Relaxed point defects in HoSbTe3 (R-3m)

Each is one defect in a periodic cell, named by the atoms that it adds and removes. Nearby atoms may have rearranged, and its site needn't be the most stable one. Unless it was free, the lattice is the bulk crystal's, which may come from another functional.

One Te vacancy (Ho14Sb14Te41, charge +2), relaxed in r2SCAN+rVV10:
69
Lattice="-8.6216 -7.4665 0 2.1554 -11.1998 0 0 -2.4888 20.8684" pbc="T T T"
Te -6.478 -16.212 1.602
Te 0.044 -12.457 1.611
Te -6.469 -8.686 1.628
Te -2.203 -8.718 1.612
Te 0.053 -5.022 1.626
Te -4.282 -4.926 1.629
Te -4.31 -12.447 1.737
Ho -6.464 -18.668 3.24
Ho -4.348 -15.005 3.181
Ho -2.066 -11.198 3.178
Ho -6.498 -11.138 3.205
Ho -0.043 -7.52 3.192
Ho -4.308 -7.405 3.2
Ho -2.081 -3.76 3.202
Te -0.028 -9.957 5.18
Te -6.43 -6.192 5.19
Te -2.136 -6.234 5.228
Te 0.021 -2.528 5.209
Te -6.447 -13.856 5.289
Te -2.026 -13.603 5.288
Te -4.395 -9.923 5.28
Sb -0.169 -12.551 7.24
Sb -6.274 -8.767 7.178
Sb -4.341 -5.072 7.249
Sb -6.47 -16.004 7.258
Sb -2.031 -8.703 7.265
Sb -0.043 -4.887 7.279
Sb -4.325 -12.452 7.37
Te -4.344 -14.926 8.94
Te -6.462 -11.151 8.921
Te -2.173 -11.229 8.94
Te -4.27 -7.491 8.899
Te 0.029 -7.42 8.924
Te -2.217 -3.728 8.919
Te -4.319 -17.446 11.962
Te -6.46 -13.687 11.969
Te -2.146 -13.707 11.971
Te -4.298 -9.963 11.972
Te 0.033 -9.986 11.953
Te -2.143 -6.23 11.968
Te 0.01 -2.468 11.955
Sb -6.469 -16.184 13.621
Sb -2.167 -16.185 13.624
Sb -4.31 -12.445 13.623
Sb 0.003 -12.445 13.627
Sb -6.477 -8.712 13.632
Sb -2.144 -8.723 13.615
Sb -0.002 -4.969 13.619
Te -6.478 -18.653 15.634
Te -4.32 -14.924 15.634
Te -0.016 -14.927 15.638
Te -6.479 -11.195 15.641
Te -2.171 -11.186 15.639
Te -4.312 -7.465 15.64
Te -0.016 -7.449 15.635
Ho -4.311 -17.419 17.634
Ho -6.475 -13.692 17.632
Ho -2.165 -13.689 17.632
Ho -4.319 -9.963 17.637
Ho -0.01 -9.952 17.636
Ho -2.164 -6.219 17.639
Ho -0.007 -2.493 17.634
Te -6.469 -16.179 19.22
Te -2.166 -16.171 19.228
Te -4.323 -12.456 19.227
Te -0.01 -12.447 19.217
Te -6.473 -8.711 19.22
Te -2.166 -8.712 19.222
Te -0.003 -4.979 19.226

One Te vacancy (Ho14Sb14Te41, charge -2), relaxed in r2SCAN+rVV10:
69
Lattice="-8.6216 -7.4665 0 2.1554 -11.1998 0 0 -2.4888 20.8684" pbc="T T T"
Te 0.108 -12.476 1.726
Te -2.067 -8.754 1.711
Te -6.36 -8.734 1.739
Te -4.16 -5.048 1.693
Te -6.379 -16.179 1.832
Te -4.237 -12.487 1.776
Te 0.259 -5.082 1.897
Ho -4.101 -15.009 3.336
Ho -2.012 -3.785 3.323
Ho -6.377 -18.715 3.367
Ho -2.084 -11.251 3.351
Ho -6.284 -11.122 3.45
Ho 0 -7.601 3.394
Ho -4.203 -7.514 3.391
Te -1.941 -13.768 5.218
Te 0.025 -10.054 5.311
Te -4.172 -9.957 5.341
Te -6.395 -6.254 5.286
Te -2.029 -6.244 5.329
Te 0.123 -2.513 5.332
Sb -5.997 -13.638 5.743
Sb -6.51 -16.134 7.228
Sb -4.296 -4.835 7.23
Sb 0.264 -4.974 7.347
Sb -2.146 -8.797 7.442
Sb 0.002 -12.432 7.539
Sb -6.437 -8.788 7.501
Te -4.499 -14.21 8.122
Te -2.134 -11.189 9.026
Te -4.292 -7.417 9.001
Te 0.076 -7.443 8.988
Te -2.253 -3.75 9.003
Te -6.443 -18.727 9.092
Te -6.45 -11.159 9.097
Te -4.313 -17.353 11.882
Te -6.452 -13.67 11.913
Te -2.2 -13.688 11.886
Te -4.301 -9.932 11.9
Te 0.005 -9.927 11.888
Te -2.153 -6.2 11.917
Te -0.009 -2.481 11.866
Sb -0.005 -12.415 13.519
Sb -6.487 -8.684 13.516
Sb -0.023 -4.928 13.547
Sb -6.509 -16.142 13.551
Sb -2.195 -16.134 13.558
Sb -4.324 -12.416 13.564
Sb -2.167 -8.679 13.554
Te -6.523 -18.632 15.614
Te -4.335 -14.879 15.622
Te -0.026 -14.881 15.617
Te -2.181 -11.152 15.627
Te -6.496 -11.13 15.61
Te -4.353 -7.425 15.606
Te -0.031 -7.414 15.62
Ho -4.339 -17.384 17.587
Ho -6.494 -13.646 17.593
Ho -2.179 -13.64 17.598
Ho -4.334 -9.907 17.59
Ho -0.025 -9.913 17.598
Ho -2.187 -6.178 17.584
Ho -0.032 -2.448 17.6
Te -6.486 -16.133 19.195
Te -2.187 -16.138 19.187
Te -4.342 -12.398 19.19
Te -0.024 -12.4 19.204
Te -6.494 -8.669 19.194
Te -2.178 -8.663 19.19
Te -0.029 -4.95 19.195

One Te vacancy (Ho14Sb14Te41, charge -3, atomic moments summing to 0.6 μB), relaxed in r2SCAN+rVV10:
69
Lattice="-8.6216 -7.4665 0 2.1554 -11.1998 0 0 -2.4888 20.8684" pbc="T T T"
Te -4.258 -4.99 1.75
Te -6.398 -16.163 1.793
Te -4.253 -12.445 1.813
Te 0.062 -12.434 1.785
Te -6.4 -8.718 1.777
Te -2.077 -8.743 1.759
Te 0.092 -4.959 1.801
Ho -6.396 -18.659 3.387
Ho -4.209 -14.941 3.421
Ho -6.383 -11.175 3.45
Ho -2.1 -11.208 3.442
Ho -4.21 -7.497 3.401
Ho 0.051 -7.449 3.416
Ho -2.129 -3.736 3.406
Te -6.408 -6.213 5.336
Te -2.095 -6.21 5.33
Te 0.084 -2.475 5.345
Sb -6.407 -13.714 5.397
Te -2.073 -13.718 5.363
Te 0.056 -9.988 5.36
Te -4.231 -9.915 5.356
Sb -6.298 -15.966 7.269
Sb 0.319 -5.011 7.25
Sb -2.084 -8.786 7.405
Sb -4.31 -4.876 7.445
Sb 0.003 -12.411 7.544
Sb -6.425 -8.809 7.499
Te -4.265 -14.836 8.942
Te -6.355 -11.232 9.007
Te -2.138 -11.166 9.004
Te -4.253 -7.497 9.042
Te 0.105 -7.408 8.981
Te -6.437 -18.693 9.079
Te -2.196 -3.717 9.081
Te -4.3 -17.401 11.837
Te -2.153 -13.675 11.843
Te 0.013 -9.937 11.833
Te 0.029 -2.475 11.808
Te -6.439 -13.668 11.872
Te -4.287 -9.949 11.874
Te -2.139 -6.202 11.874
Sb -6.492 -16.164 13.498
Sb -2.173 -16.142 13.505
Sb -4.303 -12.421 13.529
Sb 0.01 -12.432 13.465
Sb -6.469 -8.661 13.485
Sb -2.145 -8.685 13.512
Sb 0.013 -4.916 13.496
Te -6.492 -18.631 15.592
Te -4.33 -14.9 15.606
Te -0.023 -14.885 15.585
Te -6.484 -11.162 15.595
Te -2.166 -11.16 15.595
Te -4.332 -7.428 15.581
Te -0.014 -7.427 15.59
Ho -2.171 -6.184 17.547
Ho -4.325 -17.392 17.559
Ho -6.477 -13.651 17.56
Ho -2.166 -13.651 17.559
Ho -4.317 -9.922 17.553
Ho -0.009 -9.918 17.561
Ho -0.015 -2.453 17.557
Te -6.475 -16.143 19.165
Te -2.168 -16.146 19.157
Te -4.322 -12.409 19.165
Te -0.01 -12.411 19.166
Te -6.475 -8.687 19.161
Te -2.168 -8.67 19.159
Te -0.02 -4.949 19.16

One Ho vacancy (Ho13Sb14Te42, charge -3), relaxed in r2SCAN+rVV10:
69
Lattice="-8.6216 -7.4665 0 2.1554 -11.1998 0 0 -2.4888 20.8684" pbc="T T T"
Te -4.311 -12.439 1.672
Te -2.148 -8.717 1.685
Te -4.311 -4.979 1.687
Te 0.006 -4.968 1.687
Te -6.458 -16.322 1.836
Te 0.111 -12.383 1.821
Te -6.557 -8.654 1.807
Ho -4.368 -14.954 3.233
Ho -2.101 -11.245 3.23
Ho -6.458 -11.127 3.237
Ho -4.361 -7.499 3.235
Ho 0.064 -7.494 3.234
Ho -2.154 -3.668 3.238
Te -6.454 -13.677 5.259
Te -2.163 -13.709 5.265
Te -4.295 -9.98 5.26
Te -0.012 -9.942 5.307
Te -6.429 -6.216 5.318
Te -2.142 -6.233 5.256
Te -0.009 -2.54 5.319
Sb -2.016 -8.755 7.169
Sb -4.428 -5.089 7.187
Sb -0.047 -4.832 7.2
Sb -6.516 -16.153 7.272
Sb -0.006 -12.484 7.268
Sb -4.319 -12.448 7.282
Sb -6.436 -8.684 7.273
Te -6.48 -18.65 8.915
Te -4.344 -14.924 8.927
Te -6.465 -11.18 8.927
Te -2.166 -11.205 8.925
Te -0.03 -7.512 8.947
Te -4.373 -7.444 8.95
Te -2.121 -3.688 8.955
Te -4.289 -17.436 11.902
Te -6.445 -13.705 11.9
Te -2.133 -13.704 11.9
Te -4.288 -9.966 11.904
Te 0.02 -9.973 11.901
Te -2.138 -6.237 11.89
Te 0.028 -2.499 11.899
Sb 0.002 -4.98 13.547
Sb -6.457 -16.183 13.553
Sb -2.148 -16.181 13.552
Sb -4.304 -12.449 13.555
Sb 0.009 -12.438 13.552
Sb -6.463 -8.717 13.555
Sb -2.153 -8.708 13.556
Te -6.478 -18.656 15.625
Te -4.324 -14.92 15.624
Te -0.013 -14.925 15.623
Te -6.482 -11.194 15.621
Te -2.166 -11.195 15.62
Te -4.32 -7.454 15.626
Te -0.01 -7.459 15.625
Ho -4.311 -17.418 17.613
Ho -6.474 -13.687 17.614
Ho -2.16 -13.682 17.613
Ho -4.322 -9.952 17.603
Ho -0.003 -9.958 17.608
Ho -2.156 -6.212 17.604
Ho -0.007 -2.488 17.61
Te -6.473 -16.184 19.203
Te -2.152 -16.172 19.204
Te -4.321 -12.436 19.205
Te -0.002 -12.445 19.207
Te -6.477 -8.711 19.201
Te -2.162 -8.709 19.185
Te -0.006 -4.972 19.208

One Ho vacancy (Ho13Sb14Te42, charge -2, atomic moments summing to 0.6 μB), relaxed in r2SCAN+rVV10:
69
Lattice="-8.6216 -7.4665 0 2.1554 -11.1998 0 0 -2.4888 20.8684" pbc="T T T"
Te -4.299 -12.504 1.673
Te -2.179 -8.714 1.671
Te 0.017 -4.987 1.675
Te -4.278 -4.935 1.692
Te -6.534 -16.455 1.834
Te -6.537 -8.657 1.806
Te 0.219 -12.239 1.851
Ho -6.445 -11.144 3.242
Ho -4.361 -15.009 3.273
Ho -2.153 -11.21 3.257
Ho -4.36 -7.479 3.25
Ho -0.014 -7.488 3.275
Ho -2.104 -3.65 3.261
Te -6.46 -13.693 5.243
Te -2.163 -13.708 5.24
Te -2.144 -6.203 5.245
Te -4.298 -9.969 5.253
Te -0.026 -9.94 5.305
Te -6.424 -6.224 5.327
Te 0.015 -2.542 5.32
Sb -2.01 -8.761 7.182
Sb -4.436 -5.081 7.2
Sb -0.039 -4.841 7.198
Sb -6.519 -16.163 7.288
Sb 0.003 -12.5 7.282
Sb -4.309 -12.445 7.271
Sb -6.432 -8.692 7.304
Te -6.484 -18.658 8.92
Te -4.35 -14.92 8.916
Te -6.461 -11.187 8.922
Te -2.167 -11.203 8.913
Te -0.025 -7.512 8.943
Te -4.366 -7.438 8.948
Te -2.123 -3.693 8.944
Te -4.293 -17.429 11.907
Te -6.45 -13.702 11.905
Te -2.133 -13.701 11.902
Te -4.292 -9.961 11.906
Te 0.018 -9.973 11.908
Te -2.139 -6.233 11.899
Te 0.026 -2.5 11.906
Sb -6.458 -16.182 13.555
Sb -2.149 -16.179 13.554
Sb -4.307 -12.448 13.551
Sb 0.008 -12.439 13.554
Sb -6.464 -8.713 13.554
Sb -2.152 -8.709 13.557
Sb 0.001 -4.978 13.553
Te -6.48 -18.652 15.615
Te -4.327 -14.918 15.615
Te -0.013 -14.923 15.615
Te -6.481 -11.189 15.611
Te -2.167 -11.192 15.608
Te -4.319 -7.453 15.614
Te -0.01 -7.46 15.616
Ho -4.312 -17.421 17.602
Ho -6.475 -13.686 17.605
Ho -2.165 -13.681 17.601
Ho -4.321 -9.952 17.597
Ho -0.009 -9.954 17.598
Ho -2.153 -6.214 17.598
Ho -0.005 -2.486 17.6
Te -6.475 -16.186 19.197
Te -2.156 -16.171 19.194
Te -4.325 -12.438 19.198
Te -0.007 -12.443 19.19
Te -6.473 -8.71 19.199
Te -2.165 -8.708 19.185
Te -0.004 -4.968 19.202

One Sb vacancy (Ho14Sb13Te42, charge -3), relaxed in r2SCAN+rVV10:
69
Lattice="-8.6216 -7.4665 0 2.1554 -11.1998 0 0 -2.4888 20.8684" pbc="T T T"
Te -4.277 -12.476 1.737
Te -6.475 -8.727 1.729
Te -2.133 -8.692 1.741
Te -6.458 -16.181 1.761
Te 0.024 -12.452 1.752
Te -4.301 -4.982 1.754
Te 0.014 -4.995 1.753
Ho -6.446 -18.669 3.391
Ho -4.306 -14.95 3.395
Ho -6.418 -11.24 3.368
Ho -2.128 -11.167 3.367
Ho -4.343 -7.488 3.368
Ho 0.021 -7.48 3.402
Ho -2.139 -3.743 3.355
Te -6.438 -13.672 5.332
Te -2.146 -13.724 5.33
Te -4.287 -9.964 5.296
Te -0.004 -9.984 5.335
Te -6.432 -6.264 5.325
Te -2.123 -6.227 5.326
Te 0.011 -2.492 5.324
Sb -4.316 -12.535 7.375
Sb 0.111 -12.385 7.399
Sb -6.527 -8.654 7.381
Sb -2.069 -8.68 7.373
Sb 0.008 -5.107 7.412
Sb -4.412 -4.918 7.407
Te -6.451 -18.61 8.952
Te -4.366 -14.929 8.953
Te -6.466 -11.231 8.995
Te -2.118 -11.164 8.991
Te -4.35 -7.453 9.003
Te 0.01 -7.498 8.981
Te -2.182 -3.736 8.994
Te -4.304 -17.427 11.829
Te -6.453 -13.699 11.843
Te -2.149 -13.702 11.802
Te -4.296 -9.963 11.843
Te 0.027 -9.959 11.833
Te -2.139 -6.225 11.811
Te 0.009 -2.493 11.811
Sb -6.471 -16.169 13.495
Sb -2.148 -16.182 13.461
Sb -0.026 -12.455 13.457
Sb -4.304 -12.446 13.481
Sb -6.483 -8.699 13.475
Sb -2.148 -8.688 13.472
Sb -0.007 -4.944 13.467
Te -6.487 -18.653 15.564
Te -4.327 -14.915 15.564
Te -0.025 -14.911 15.562
Te -6.484 -11.184 15.554
Te -2.172 -11.179 15.556
Te -0.021 -7.452 15.559
Te -4.337 -7.444 15.554
Ho -4.328 -17.408 17.53
Ho -6.478 -13.677 17.528
Ho -2.168 -13.671 17.535
Ho -4.325 -9.94 17.525
Ho -0.012 -9.939 17.532
Ho -2.175 -6.206 17.528
Ho -0.015 -2.475 17.533
Te -6.481 -16.164 19.138
Te -2.171 -16.165 19.136
Te -4.328 -12.427 19.134
Te -0.014 -12.429 19.141
Te -6.48 -8.7 19.136
Te -2.173 -8.699 19.131
Te -0.017 -4.971 19.133

One Sb vacancy (Ho14Sb13Te42, charge -2, atomic moments summing to 0.7 μB), relaxed in r2SCAN+rVV10:
69
Lattice="-8.6216 -7.4665 0 2.1554 -11.1998 0 0 -2.4888 20.8684" pbc="T T T"
Te -4.272 -12.478 1.728
Te 0.03 -12.452 1.745
Te -6.477 -8.722 1.722
Te -2.129 -8.691 1.737
Te -4.299 -4.977 1.748
Te 0.015 -4.997 1.749
Te -6.456 -16.183 1.764
Ho -2.138 -3.74 3.347
Ho -6.445 -18.669 3.389
Ho -4.304 -14.948 3.392
Ho -6.414 -11.236 3.354
Ho -2.126 -11.167 3.357
Ho -4.341 -7.482 3.359
Ho 0.021 -7.478 3.401
Te -6.436 -13.655 5.32
Te -2.145 -13.722 5.319
Te -4.285 -9.958 5.282
Te -0.01 -9.988 5.326
Te -6.43 -6.262 5.319
Te -2.119 -6.223 5.313
Te 0.015 -2.488 5.313
Sb -4.3 -12.535 7.361
Sb 0.117 -12.402 7.39
Sb -6.52 -8.665 7.369
Sb -2.06 -8.683 7.359
Sb 0.021 -5.107 7.4
Sb -4.403 -4.924 7.398
Te -6.444 -18.643 8.946
Te -4.352 -14.923 8.936
Te -6.45 -11.246 8.99
Te -2.105 -11.165 8.982
Te -4.348 -7.456 8.998
Te 0.034 -7.508 8.951
Te -2.168 -3.742 8.988
Te -4.318 -17.419 11.84
Te -2.152 -13.687 11.829
Te 0.013 -9.953 11.85
Te -2.148 -6.224 11.823
Te -0.001 -2.493 11.835
Te -6.459 -13.698 11.856
Te -4.306 -9.959 11.855
Sb -6.48 -16.168 13.509
Sb -2.155 -16.179 13.468
Sb -4.313 -12.444 13.495
Sb -0.033 -12.45 13.483
Sb -6.491 -8.697 13.488
Sb -2.156 -8.688 13.487
Sb -0.013 -4.944 13.48
Te -6.488 -18.652 15.565
Te -4.33 -14.913 15.562
Te -0.033 -14.912 15.56
Te -6.491 -11.182 15.553
Te -2.177 -11.176 15.558
Te -0.026 -7.453 15.562
Te -4.34 -7.439 15.551
Ho -4.329 -17.411 17.538
Ho -6.481 -13.678 17.534
Ho -2.169 -13.671 17.541
Ho -4.328 -9.938 17.531
Ho -0.014 -9.939 17.539
Ho -2.177 -6.206 17.535
Ho -0.02 -2.478 17.539
Te -6.483 -16.164 19.144
Te -2.175 -16.164 19.14
Te -4.33 -12.427 19.138
Te -0.016 -12.429 19.147
Te -6.485 -8.704 19.142
Te -2.175 -8.699 19.138
Te -0.018 -4.974 19.139

One interstitial Te atom (Ho14Sb14Te43, charge -2), loosely relaxed in r2SCAN+rVV10:
71
Lattice="-8.6216 -7.4665 0 2.1554 -11.1998 0 0 -2.4888 20.8684" pbc="T T T"
Te -6.545 -16.189 1.512
Te -0.048 -12.482 1.548
Te -6.471 -8.751 1.496
Te -4.358 -4.942 1.503
Te -4.362 -12.453 1.552
Te -2.174 -8.719 1.557
Te -0.045 -4.986 1.624
Ho -6.466 -18.695 3.078
Ho -4.389 -14.983 3.113
Ho -4.356 -7.435 3.092
Ho -6.462 -11.185 3.158
Ho -2.194 -11.218 3.189
Ho -0.035 -7.525 3.176
Ho -2.253 -3.732 3.17
Te -6.51 -6.284 4.981
Te -2.4 -13.755 5.067
Te -6.545 -13.625 5.117
Te 0.094 -10.121 5.052
Te -4.306 -9.777 5.063
Te -2.12 -6.204 5.122
Te -0.079 -2.554 5.111
Sb -0.289 -12.669 7.019
Sb -1.876 -8.784 7.01
Sb -4.433 -12.132 7.055
Sb -0.04 -4.996 7.194
Sb -7.004 -8.596 7.346
Sb -6.044 -15.833 7.428
Sb -4.281 -5.414 7.379
Te -2.221 -11.153 8.701
Te -6.576 -11.063 8.846
Te 0.137 -7.53 8.835
Te -2.302 -3.804 8.805
Te -4.29 -14.199 8.988
Te 1.493 -11.63 8.955
Te -3.574 -7.661 8.988
Te -4.354 -17.494 9.063
Te -6.434 -13.704 12.041
Te -2.089 -13.711 12.046
Te -4.282 -9.96 12.031
Te 0.061 -9.959 12.041
Te -2.082 -6.187 12.06
Te 0.069 -2.505 12.052
Te -4.241 -17.425 12.345
Sb -4.272 -12.443 13.651
Sb 0.046 -12.448 13.669
Sb -2.118 -8.706 13.654
Sb 0.047 -4.968 13.708
Sb -2.053 -16.154 13.803
Sb -6.468 -16.132 13.786
Sb -6.439 -8.774 13.795
Te -6.452 -18.661 15.742
Te -4.302 -14.897 15.742
Te -2.136 -11.178 15.706
Te -4.275 -7.451 15.744
Te -6.426 -11.219 15.776
Te -0.015 -7.446 15.757
Te -2.093 -3.694 15.771
Ho -4.293 -17.413 17.697
Ho -6.449 -13.696 17.725
Ho -2.124 -13.675 17.69
Ho -4.27 -9.962 17.705
Ho 0.015 -9.955 17.699
Ho -2.133 -6.212 17.722
Ho 0.043 -2.489 17.724
Te -6.451 -16.188 19.284
Te -2.142 -16.162 19.269
Te -4.28 -12.448 19.278
Te 0.018 -12.444 19.274
Te -6.423 -8.702 19.274
Te -2.125 -8.708 19.288
Te 0.021 -4.979 19.297

One interstitial Te atom (Ho14Sb14Te43, charge -1, atomic moments summing to 0.6 μB), loosely relaxed in r2SCAN+rVV10:
71
Lattice="-8.6216 -7.4665 0 2.1554 -11.1998 0 0 -2.4888 20.8684" pbc="T T T"
Te -6.594 -16.258 1.523
Te -6.513 -8.841 1.542
Te -4.438 -5.053 1.499
Te -4.368 -12.541 1.59
Te -0.092 -12.525 1.557
Te -2.23 -8.78 1.573
Te -0.064 -5.046 1.559
Ho -6.501 -18.757 3.091
Ho -4.447 -15.072 3.125
Ho -4.409 -7.518 3.126
Ho -2.289 -3.845 3.081
Ho -6.512 -11.317 3.173
Ho -2.211 -11.256 3.177
Ho -0.084 -7.532 3.16
Te 0.026 -10.088 5.03
Te -6.549 -6.363 5.027
Te -0.18 -2.662 5.028
Te -2.371 -13.889 5.084
Te -6.539 -13.791 5.144
Te -4.368 -9.93 5.116
Te -2.22 -6.252 5.093
Sb -0.278 -12.59 6.961
Sb -2 -8.86 6.963
Sb -4.43 -12.388 7.095
Sb -6.888 -8.83 7.065
Sb -0.019 -5.102 7.082
Sb -4.338 -5.015 7.334
Sb -6.111 -16.382 7.817
Te -2.266 -11.2 8.696
Te -2.17 -3.67 8.728
Te 1.646 -11.603 8.814
Te -6.6 -11.223 8.787
Te 0.068 -7.621 8.829
Te -4.081 -14.507 8.992
Te -3.164 -7.295 9.086
Te -6.048 -6.921 9.081
Te -6.434 -13.616 12.048
Te -4.27 -9.852 12.021
Te -2.075 -13.609 12.068
Te 0.054 -9.875 12.053
Te 0.063 -2.425 12.07
Te -2.071 -6.068 12.154
Te -4.281 -17.258 12.266
Sb 0.042 -12.355 13.693
Sb -4.276 -12.342 13.658
Sb -6.437 -8.642 13.743
Sb -2.12 -8.619 13.69
Sb -6.472 -16.046 13.783
Sb -2.091 -16.039 13.817
Sb 0.063 -4.871 13.756
Te -6.447 -18.567 15.746
Te -2.136 -11.105 15.721
Te -4.284 -7.368 15.739
Te -4.311 -14.801 15.753
Te 0.05 -14.812 15.774
Te -6.413 -11.096 15.762
Te -0.019 -7.356 15.772
Ho -4.296 -17.344 17.702
Ho -6.459 -13.611 17.728
Ho -2.135 -13.607 17.713
Ho -4.278 -9.88 17.713
Ho 0.01 -9.883 17.707
Ho -2.151 -6.141 17.727
Ho 0.031 -2.408 17.721
Te -6.455 -16.112 19.282
Te -2.154 -16.097 19.29
Te -4.293 -12.367 19.286
Te 0.015 -12.371 19.282
Te -6.439 -8.632 19.281
Te -2.134 -8.637 19.294
Te 0.007 -4.899 19.293

One interstitial Ho atom (Ho15Sb14Te42, charge +3), relaxed in r2SCAN+rVV10:
71
Lattice="-8.6216 -7.4665 0 2.1554 -11.1998 0 0 -2.4888 20.8684" pbc="T T T"
Te -2.177 -8.705 1.636
Te -4.288 -4.963 1.634
Te 0.009 -4.997 1.634
Te -4.3 -12.436 1.655
Te -6.453 -16.214 1.756
Te 0.029 -12.411 1.755
Te -6.501 -8.699 1.753
Ho -4.223 -14.901 3.283
Ho -6.475 -11.285 3.286
Ho -2.219 -11.143 3.294
Ho -0.065 -7.453 3.272
Ho -4.265 -7.415 3.278
Ho -2.127 -3.794 3.272
Ho -6.463 -18.67 3.598
Te -6.467 -13.731 5.218
Te -2.109 -13.685 5.223
Te -4.332 -9.935 5.227
Te -0.047 -9.93 5.277
Te -6.404 -6.193 5.272
Te -2.148 -6.225 5.253
Te 0.014 -2.557 5.273
Sb -6.47 -16.171 7.305
Sb -4.314 -12.441 7.259
Sb -0.002 -12.442 7.308
Sb -6.471 -8.706 7.314
Sb -2.193 -8.709 7.32
Sb 0.016 -5.007 7.321
Sb -4.297 -4.944 7.327
Te -6.488 -18.648 8.946
Te -4.331 -14.895 8.934
Te -6.464 -11.195 8.935
Te -2.192 -11.197 8.93
Te -0.02 -7.47 8.955
Te -4.339 -7.443 8.956
Te -2.153 -3.719 8.956
Te -4.309 -17.439 11.907
Te -6.441 -13.686 11.908
Te -2.123 -13.713 11.905
Te -4.271 -9.959 11.933
Te 0.001 -9.96 11.927
Te -2.132 -6.26 11.928
Te 0.027 -2.507 11.915
Sb -2.166 -16.213 13.536
Sb -6.478 -16.15 13.542
Sb -4.269 -12.448 13.542
Sb 0.008 -12.45 13.548
Sb -6.46 -8.715 13.555
Sb -2.149 -8.714 13.604
Sb 0.007 -4.984 13.555
Te -6.477 -18.599 15.589
Te -0.058 -14.964 15.59
Te -4.314 -14.93 15.611
Te -6.414 -11.226 15.585
Te -2.129 -11.219 15.636
Te -4.351 -7.471 15.638
Te 0.005 -7.425 15.644
Ho 0 -2.486 17.264
Ho -4.335 -17.361 17.59
Ho -6.398 -13.702 17.591
Ho -2.196 -13.741 17.585
Ho -4.243 -10.014 17.568
Ho 0.013 -9.87 17.577
Ho -2.239 -6.255 17.579
Te 0.039 -12.456 19.11
Te -6.49 -8.744 19.107
Te -0.01 -4.941 19.106
Te -6.472 -16.159 19.229
Te -2.173 -16.193 19.229
Te -4.284 -12.451 19.227
Te -2.162 -8.719 19.207
Ho -8.619 -9.955 20.865

One interstitial Sb atom (Ho14Sb15Te42, charge +3), relaxed in r2SCAN+rVV10:
71
Lattice="-8.6216 -7.4665 0 2.1554 -11.1998 0 0 -2.4888 20.8684" pbc="T T T"
Te -2.182 -8.702 1.625
Te -4.279 -4.961 1.627
Te 0.007 -5.007 1.625
Te -6.445 -16.169 1.719
Te -4.301 -12.44 1.656
Te -0.02 -12.436 1.714
Te -6.447 -8.731 1.707
Ho -4.209 -14.906 3.282
Ho -6.483 -11.298 3.282
Ho -2.224 -11.13 3.292
Ho -0.072 -7.464 3.266
Ho -4.266 -7.404 3.275
Ho -2.113 -3.799 3.269
Ho -6.46 -18.676 3.488
Te -6.463 -13.743 5.206
Te -2.1 -13.676 5.213
Te -4.342 -9.93 5.216
Te -2.143 -6.228 5.249
Te -0.019 -9.947 5.256
Te -6.43 -6.208 5.253
Te 0.019 -2.532 5.254
Sb -6.471 -16.176 7.296
Sb -4.311 -12.444 7.252
Sb 0.006 -12.442 7.296
Sb -6.476 -8.703 7.305
Sb -2.187 -8.716 7.306
Sb -4.304 -4.952 7.313
Sb 0.016 -4.999 7.313
Te -6.489 -18.647 8.944
Te -4.331 -14.897 8.923
Te -6.462 -11.193 8.928
Te -2.187 -11.201 8.918
Te -0.022 -7.47 8.941
Te -4.336 -7.444 8.942
Te -2.155 -3.722 8.942
Te -4.308 -17.432 11.921
Te -6.441 -13.687 11.92
Te -2.126 -13.712 11.923
Te -4.274 -9.956 11.944
Te 0 -9.962 11.936
Te -2.132 -6.258 11.94
Te 0.027 -2.506 11.916
Sb -6.479 -16.156 13.552
Sb -2.159 -16.205 13.551
Sb 0.013 -12.453 13.557
Sb -4.277 -12.44 13.557
Sb -6.468 -8.713 13.565
Sb -2.152 -8.712 13.612
Sb 0.009 -4.978 13.564
Te -6.48 -18.623 15.609
Te -4.318 -14.929 15.614
Te -0.032 -14.948 15.609
Te -6.443 -11.208 15.607
Te -2.12 -11.226 15.647
Te -4.363 -7.479 15.65
Te 0 -7.412 15.655
Ho -0.002 -2.479 17.374
Ho -4.349 -17.357 17.595
Ho -2.195 -13.752 17.588
Ho -6.39 -13.692 17.596
Ho -4.238 -10.026 17.571
Ho 0.02 -9.857 17.581
Ho -2.254 -6.25 17.58
Te -6.442 -8.721 19.148
Te -0.017 -4.988 19.142
Te -2.183 -16.195 19.236
Te -6.47 -16.149 19.238
Te -4.28 -12.454 19.237
Te -0.014 -12.424 19.155
Te -2.16 -8.714 19.207
Sb -8.619 -9.958 20.865
